Relaxed structures from a DFT study of interstitial C at the Σ3 (111)[1-10] symmetric tilt grain boundary in CsCl-type NiAl

They can include metastable forms and reference structures, such as a clean host or a free molecule. Learned potentials proposed many of the starting structures, and made any amorphous part.

A bicrystal and its third vector (Al64CNi64), relaxed in r2SCAN:
129
Lattice="8.0999 0 0 4.05 7.0148 0 0 0 27.1954" pbc="T T T"
Al 1.019 0.59 0
Al 5.065 0.59 0
Al 3.042 4.09 0
Al 7.092 4.092 0
Ni 5.065 2.925 1.183
Ni 9.119 2.925 1.183
Ni 7.092 6.434 1.181
Ni 11.142 6.434 1.178
Al 3.042 1.756 1.763
Al 7.092 1.757 1.757
Al 5.068 5.264 1.752
Al 9.117 5.264 1.752
Ni 1.019 0.586 2.579
Ni 5.066 0.586 2.579
Ni 3.042 4.096 2.577
Ni 7.092 4.096 2.581
Al 5.068 2.924 3.526
Al 9.116 2.924 3.526
Al 7.092 6.432 3.527
Al 11.142 6.436 3.519
Ni 3.042 1.751 4.298
Ni 7.092 1.756 4.287
Ni 5.064 5.263 4.277
Ni 9.121 5.263 4.277
Al 1.018 0.587 5.111
Al 5.067 0.587 5.111
Al 3.042 4.094 5.104
Al 7.092 4.097 5.114
Ni 5.061 2.924 5.98
Ni 9.124 2.924 5.98
Ni 7.092 6.445 5.988
Ni 11.142 6.432 5.965
Al 3.042 1.756 6.801
Al 7.092 1.761 6.764
Al 5.071 5.263 6.768
Al 9.114 5.263 6.768
Ni 1.013 0.585 7.588
Ni 5.072 0.586 7.588
Ni 3.042 4.094 7.565
Ni 7.092 4.103 7.595
Al 11.142 6.423 8.433
Al 5.063 2.922 8.453
Al 9.122 2.922 8.453
Al 7.092 6.445 8.464
Ni 7.092 1.725 9.223
Ni 5.07 5.266 9.246
Ni 9.115 5.266 9.246
Ni 3.042 1.766 9.34
Al 1.017 0.59 10.047
Al 5.068 0.59 10.047
Al 3.043 4.092 10.021
Al 7.093 4.092 10.038
Ni 5.073 2.928 10.978
Ni 9.112 2.928 10.978
Ni 11.143 6.405 10.951
Ni 7.093 6.469 11.021
Al 7.093 1.735 11.735
Al 5.109 5.27 11.756
Al 9.077 5.27 11.756
Al 3.043 1.75 11.883
Ni 0.982 0.547 12.401
Ni 5.104 0.547 12.401
Ni 7.093 4.06 12.396
Ni 3.043 4.258 12.371
Al 5.18 2.833 13.598
Al 9.005 2.833 13.598
C 3.043 2.885 13.598
Al 7.093 6.363 13.598
Al 11.143 6.503 13.598
Ni 0.982 0.547 14.794
Ni 5.104 0.547 14.794
Ni 7.093 4.06 14.8
Ni 3.043 4.258 14.824
Al 3.043 1.75 15.313
Al 5.109 5.27 15.44
Al 9.077 5.27 15.439
Al 7.093 1.735 15.461
Ni 5.073 2.928 16.217
Ni 9.112 2.928 16.217
Ni 11.143 6.405 16.244
Ni 7.093 6.469 16.174
Al 1.017 0.59 17.149
Al 5.068 0.59 17.149
Al 3.043 4.092 17.175
Al 7.093 4.092 17.157
Ni 3.043 1.766 17.855
Ni 5.07 5.266 17.949
Ni 9.115 5.266 17.949
Ni 7.092 1.725 17.972
Al 5.063 2.922 18.743
Al 9.122 2.922 18.743
Al 7.092 6.445 18.731
Al 11.142 6.423 18.762
Ni 1.012 0.585 19.607
Ni 5.072 0.585 19.607
Ni 3.042 4.094 19.63
Ni 7.092 4.103 19.6
Al 3.042 1.756 20.394
Al 7.092 1.761 20.431
Al 5.071 5.263 20.427
Al 9.114 5.263 20.427
Ni 5.061 2.924 21.215
Ni 9.124 2.924 21.215
Ni 7.092 6.445 21.207
Ni 11.142 6.432 21.23
Al 1.018 0.587 22.084
Al 5.067 0.587 22.084
Al 3.042 4.094 22.091
Al 7.092 4.097 22.081
Ni 3.042 1.751 22.898
Ni 7.092 1.756 22.908
Ni 5.064 5.263 22.918
Ni 9.121 5.263 22.918
Al 5.068 2.924 23.669
Al 9.116 2.924 23.669
Al 7.092 6.432 23.668
Al 11.142 6.436 23.676
Ni 1.019 0.586 24.617
Ni 5.066 0.586 24.617
Ni 3.042 4.096 24.618
Ni 7.092 4.096 24.615
Al 3.042 1.756 25.433
Al 7.092 1.757 25.438
Al 5.068 5.264 25.443
Al 9.117 5.264 25.443
Ni 5.065 2.925 26.012
Ni 9.119 2.925 26.012
Ni 7.092 6.434 26.014
Ni 11.142 6.434 26.017

A bicrystal and its third vector (Al32CNi32), relaxed in r2SCAN:
65
Lattice="4.05 0 0 0 7.0148 0 0 0 27.2563" pbc="T T T"
Al 1.016 0.612 0
Al 3.042 4.11 0.001
Ni 1.017 2.944 1.185
Ni 3.041 6.453 1.179
Al 1.016 5.282 1.749
Al 3.042 1.774 1.761
Ni 1.017 0.603 2.58
Ni 3.042 4.115 2.579
Al 1.017 2.935 3.528
Al 3.041 6.447 3.523
Ni 3.042 1.76 4.294
Ni 1.016 5.272 4.267
Al 1.016 0.595 5.113
Al 3.041 4.103 5.107
Ni 1.016 2.928 5.981
Ni 3.041 6.447 5.975
Al 3.041 1.767 6.783
Al 1.016 5.271 6.755
Ni 1.016 0.595 7.597
Ni 3.04 4.112 7.575
Al 1.015 2.924 8.449
Al 3.04 6.437 8.445
Ni 1.015 5.272 9.22
Ni 3.04 1.737 9.284
Al 3.04 4.081 10.021
Al 1.015 0.589 10.059
Ni 1.015 2.909 10.962
Ni 3.04 6.417 10.983
Al 1.015 5.25 11.695
Al 3.04 1.724 11.84
Ni 1.015 0.471 12.414
Ni 3.039 4.212 12.385
Al 1.015 2.647 13.629
C 3.04 2.848 13.628
Al 3.04 6.43 13.629
Ni 1.015 0.47 14.844
Ni 3.04 4.212 14.872
Al 3.04 1.724 15.417
Al 1.015 5.25 15.562
Ni 1.015 2.909 16.295
Ni 3.04 6.417 16.274
Al 1.015 0.589 17.198
Al 3.04 4.081 17.237
Ni 3.04 1.737 17.973
Ni 1.015 5.272 18.038
Al 1.015 2.924 18.808
Al 3.041 6.437 18.812
Ni 1.016 0.595 19.66
Ni 3.04 4.111 19.683
Al 3.041 1.767 20.474
Al 1.016 5.271 20.502
Ni 1.016 2.928 21.277
Ni 3.041 6.447 21.283
Al 1.016 0.596 22.144
Al 3.041 4.104 22.151
Ni 3.041 1.76 22.963
Ni 1.016 5.272 22.99
Al 1.016 2.935 23.73
Al 3.041 6.448 23.735
Ni 1.016 0.604 24.677
Ni 3.041 4.116 24.679
Al 3.041 1.774 25.496
Al 1.016 5.282 25.509
Ni 1.016 2.944 26.072
Ni 3.041 6.453 26.078

A bicrystal and its third vector (Al16CNi16), relaxed in r2SCAN:
33
Lattice="4.05 0 0 2.025 3.5074 0 0.0001 -0.0001 27.3351" pbc="T T T"
Al 1.017 0.591 0.001
Ni 5.067 2.927 1.183
Al 3.042 1.758 1.757
Ni 1.016 0.59 2.585
Al 5.066 2.931 3.528
Ni 3.041 1.759 4.282
Al 1.016 0.597 5.117
Ni 5.066 2.944 5.984
Al 3.041 1.77 6.774
Ni 1.015 0.601 7.598
Al 5.065 2.932 8.454
Ni 3.04 1.751 9.257
Al 1.015 0.597 10.047
Ni 5.065 2.928 10.973
Al 3.04 1.773 11.796
Ni 1.015 0.63 12.392
C 3.04 2.783 13.668
Al 5.065 2.766 13.669
Ni 1.015 0.629 14.944
Al 3.04 1.773 15.541
Ni 5.065 2.927 16.363
Al 1.015 0.597 17.289
Ni 3.04 1.751 18.08
Al 5.065 2.931 18.882
Ni 1.015 0.601 19.739
Al 3.041 1.77 20.563
Ni 5.066 2.944 21.352
Al 1.016 0.598 22.22
Ni 3.041 1.759 23.055
Al 5.067 2.931 23.809
Ni 1.017 0.59 24.752
Al 3.042 1.758 25.58
Ni 5.067 2.927 26.153
